Relaxed point defects in MgPdO3 (R-3)

Each is one defect in a periodic cell, named by the atoms that it adds and removes. Nearby atoms may have rearranged, and its site needn't be the most stable one. Unless it was free, the lattice is the bulk crystal's, which may come from another functional.

Li in place of one Mg atom (LiMg15O48Pd16, charge +1), loosely relaxed in r2SCAN+rVV10:
80
Lattice="-5.1234 -8.8741 0 -10.2469 0 0 -5.1234 -2.958 -9.1761" pbc="T T T"
Mg -15.366 -8.923 -8.799
Mg -10.229 -8.86 -8.846
Mg -12.775 -4.423 -8.809
Mg -7.662 -4.419 -8.803
O -17.218 -8.955 -8.064
O -14.322 -10.422 -8.013
O -9.262 -10.42 -7.959
O -12.041 -9.014 -8.036
O -14.544 -7.239 -8.047
O -9.4 -7.23 -8.026
O -11.767 -5.979 -8.024
O -6.63 -5.931 -7.964
O -9.491 -4.551 -8.013
O -11.955 -2.782 -8.019
O -14.555 -4.553 -7.905
O -6.792 -2.851 -7.933
Pd -12.761 -7.429 -7.029
Pd -7.664 -7.384 -7.012
Pd -10.212 -2.968 -7.009
Pd -5.04 -2.964 -6.886
Pd -12.769 -10.375 -6.762
Pd -17.894 -10.334 -6.777
Pd -10.219 -5.919 -6.768
Pd -15.294 -5.98 -6.724
O -16.16 -10.505 -5.779
O -13.519 -8.781 -5.779
O -8.415 -8.754 -5.774
O -16.358 -7.391 -5.766
O -11.228 -7.369 -5.771
O -13.557 -6.127 -5.772
O -8.463 -6.052 -5.759
O -10.959 -4.33 -5.76
O -8.657 -2.927 -5.756
O -11.069 -10.53 -5.722
O -13.712 -2.84 -5.732
O -5.607 -4.546 -5.364
Mg -12.796 -4.431 -5.004
Mg -15.343 -8.892 -4.948
Mg -10.233 -8.91 -4.939
Mg -7.7 -4.425 -4.853
Mg -7.716 -7.432 -4.259
Mg -12.793 -7.415 -4.243
O -4.674 -4.547 -4.171
Mg -10.281 -2.946 -4.235
Li -5.259 -2.686 -4.064
O -14.656 -7.509 -3.473
O -11.793 -8.926 -3.413
O -6.682 -8.917 -3.412
O -9.533 -7.478 -3.41
O -6.983 -5.808 -3.373
O -12.061 -5.73 -3.434
O -9.284 -4.461 -3.406
O -12.139 -3.067 -3.423
O -6.999 -3.066 -3.396
O -9.443 -1.319 -3.409
O -4.275 -1.265 -3.392
Pd -5.201 -5.909 -2.527
Pd -10.279 -5.91 -2.429
Pd -7.693 -1.475 -2.406
Pd -2.561 -1.456 -2.404
Pd -15.367 -8.86 -2.178
Pd -10.247 -8.854 -2.16
Pd -7.734 -4.418 -2.154
Pd -12.821 -4.416 -2.13
O -13.634 -9.016 -1.161
O -8.484 -9.008 -1.152
O -11.009 -7.259 -1.163
O -5.805 -7.236 -1.171
O -13.869 -5.86 -1.245
O -8.747 -5.859 -1.151
O -11.085 -4.552 -1.224
O -5.951 -4.578 -1.227
O -8.431 -2.83 -1.151
O -3.305 -2.838 -1.165
O -11.242 -1.416 -1.153
O -6.13 -1.428 -1.169
Mg -12.824 -7.378 -0.386
Mg -7.67 -7.368 -0.364
Mg -5.135 -2.954 -0.358
Mg -10.239 -2.915 -0.316
